Relaxed structures: Im-3m W(100) on Fm-3m MgO(100)

8 cells of W(100) on 9 of MgO(100), with [011] along [011]; the film is strained by −0.6% and −0.6% in the plane and +0.6% along its normal. The learned potential PET-MAD placed the film on the substrate, for up to three pairs of terminations. DFT then relaxed up to 6 Å on each side of the interface, with the rest of the substrate held and the rest of the film rigid, and the same atoms of each slab alone.

The strained slab of Im-3m W(100) alone (W64), relaxed in r2SCAN+rVV10:
64
Lattice="8.8772 0 0 0 8.8772 0 0 0 24" pbc="T T F"
W 3.608 0.362 6.533
W 8.046 0.361 6.533
W 0.841 2.579 6.533
W 5.279 2.581 6.533
W 3.609 4.802 6.533
W 8.047 4.8 6.533
W 0.841 7.021 6.533
W 5.28 7.022 6.533
W 1.15 0.362 8.046
W 5.589 0.362 8.046
W 3.299 2.582 8.045
W 7.738 2.581 8.045
W 1.15 4.8 8.045
W 5.589 4.801 8.045
W 3.299 7.02 8.046
W 7.738 7.019 8.046
W 3.348 0.362 9.652
W 7.786 0.362 9.652
W 1.102 2.581 9.652
W 5.541 2.582 9.652
W 3.348 4.801 9.652
W 7.786 4.801 9.652
W 1.102 7.02 9.652
W 5.541 7.02 9.652
W 1.117 0.362 11.22
W 5.555 0.362 11.22
W 3.333 2.582 11.22
W 7.772 2.581 11.22
W 1.117 4.801 11.22
W 5.556 4.801 11.22
W 3.333 7.02 11.22
W 7.772 7.02 11.22
W 3.335 0.362 12.826
W 7.773 0.362 12.826
W 1.115 2.582 12.826
W 5.554 2.582 12.826
W 3.335 4.801 12.826
W 7.773 4.801 12.826
W 1.115 7.02 12.826
W 5.554 7.02 12.826
W 1.116 0.363 14.38
W 5.554 0.363 14.38
W 3.335 2.582 14.38
W 7.774 2.582 14.38
W 1.116 4.801 14.38
W 5.554 4.801 14.38
W 3.335 7.021 14.38
W 7.774 7.021 14.38
W 3.337 0.363 16.033
W 7.776 0.363 16.033
W 1.118 2.583 16.033
W 5.557 2.583 16.033
W 3.337 4.802 16.033
W 7.776 4.802 16.033
W 1.118 7.021 16.033
W 5.557 7.021 16.033
W 1.124 0.363 17.445
W 5.562 0.363 17.445
W 3.343 2.582 17.445
W 7.782 2.582 17.445
W 1.124 4.802 17.445
W 5.562 4.802 17.445
W 3.343 7.021 17.445
W 7.782 7.021 17.445
